Relaxed structures: InAs0.1875Sb0.8125/InAs0.0625Sb0.9375 on InSb(001)

Each layer is strained to the substrate's lattice, and an alloy is one quasirandom cell.

Bulk InAs0.0625Sb0.9375, strained in its (001) plane (InAs0.0625Sb0.9375), relaxed in r2SCAN+rVV10:
{"group": "P-4m2", "cell": {"a": 9.231, "c": 12.935}, "sites": [["As", "1a", 0, 0, 0], ["In", "4j", 0, 0.2394, 0.1186], ["In", "4j", 0, 0.2501, 0.6252], ["In", "4k", 0.2486, 0.5, 0.3729], ["In", "4k", 0.2494, 0.5, 0.8751], ["Sb", "1b", 0.5, 0.5, 0], ["Sb", "1c", 0.5, 0.5, 0.5], ["Sb", "1d", 0, 0, 0.5], ["Sb", "2g", 0, 0.5, 0.0006], ["Sb", "2g", 0, 0.5, 0.4998], ["Sb", "8l", 0.2479, 0.2482, 0.2478]]}

A superlattice of the two layers (7 As, 48 In and 41 Sb atoms), relaxed in r2SCAN:
96
Lattice="9.2306 0 0 0 9.2306 0 0 0 38.4453" pbc="T T T"
In 0.021 4.615 0.729
In 4.595 4.587 0.78
In 0.104 0.002 0.85
In 4.508 0.031 0.894
As 2.284 0.027 2.405
Sb 6.943 0.021 2.382
Sb 2.285 4.598 2.396
Sb 6.946 4.589 2.386
In 2.297 7.021 3.877
In 2.216 2.22 3.967
In 6.93 6.939 3.974
In 7.036 2.284 4.063
Sb 4.594 2.276 5.536
Sb 4.581 6.958 5.542
As 0.041 2.267 5.556
Sb 0.032 6.944 5.555
In 0.025 4.51 7.039
In 0.09 0.084 7.136
In 4.6 4.612 7.11
In 4.514 0.009 7.212
As 2.286 0.018 8.699
Sb 6.934 0.015 8.697
Sb 2.294 4.603 8.712
Sb 6.943 4.6 8.704
In 2.306 2.21 10.24
In 2.293 7.025 10.219
In 6.921 2.289 10.346
In 6.933 6.943 10.323
Sb 0.033 2.275 11.916
Sb 4.579 2.276 11.918
Sb 0.033 6.959 11.914
Sb 4.58 6.959 11.919
In 0.019 4.618 13.488
In 4.597 4.604 13.513
In 0.095 0.001 13.591
In 4.515 0.018 13.614
As 2.289 0.024 15.126
Sb 6.936 0.016 15.123
Sb 2.292 4.603 15.139
Sb 6.94 4.594 15.135
In 2.301 7.03 16.611
In 2.216 2.214 16.697
In 6.924 6.94 16.726
In 7.037 2.28 16.804
As 0.047 2.263 18.289
Sb 4.589 2.268 18.273
Sb 0.038 6.954 18.292
Sb 4.574 6.964 18.292
In 0.038 4.51 19.759
In 4.582 4.606 19.84
In 0.093 0.091 19.881
In 4.514 0.013 19.967
Sb 6.94 0.022 21.446
Sb 6.945 4.593 21.396
As 2.282 0.023 21.457
Sb 2.287 4.595 21.462
In 2.304 2.21 23.011
In 6.949 6.915 23.025
In 2.281 7.023 22.966
In 6.924 2.317 23.073
Sb 4.603 6.936 24.613
Sb 0.014 2.297 24.674
Sb 4.6 2.296 24.668
Sb 0.014 6.935 24.663
In 0.013 4.618 26.291
In 4.602 4.629 26.271
In 4.618 9.217 26.29
In 9.227 9.229 26.308
Sb 2.312 4.619 27.925
Sb 6.918 4.619 27.926
Sb 2.312 9.227 27.927
Sb 6.919 9.226 27.929
In 2.309 2.311 29.552
In 6.921 2.295 29.569
In 2.308 6.92 29.557
In 6.922 6.935 29.574
Sb 0.012 2.294 31.2
Sb 4.604 2.294 31.197
Sb 0.011 6.936 31.199
Sb 4.604 6.936 31.198
In 4.625 4.616 32.801
In 9.221 4.618 32.809
In 0.097 9.227 32.867
In 4.518 9.23 32.86
Sb 2.312 4.619 34.408
As 2.312 9.225 34.393
Sb 6.918 9.225 34.392
Sb 6.918 4.62 34.46
In 2.309 2.207 35.919
In 2.323 7.021 35.94
In 6.921 2.272 36.046
In 6.907 6.959 36.068
Sb 0.041 2.267 37.606
Sb 4.574 2.267 37.615
Sb 0.04 6.966 37.612
Sb 4.574 6.963 37.673
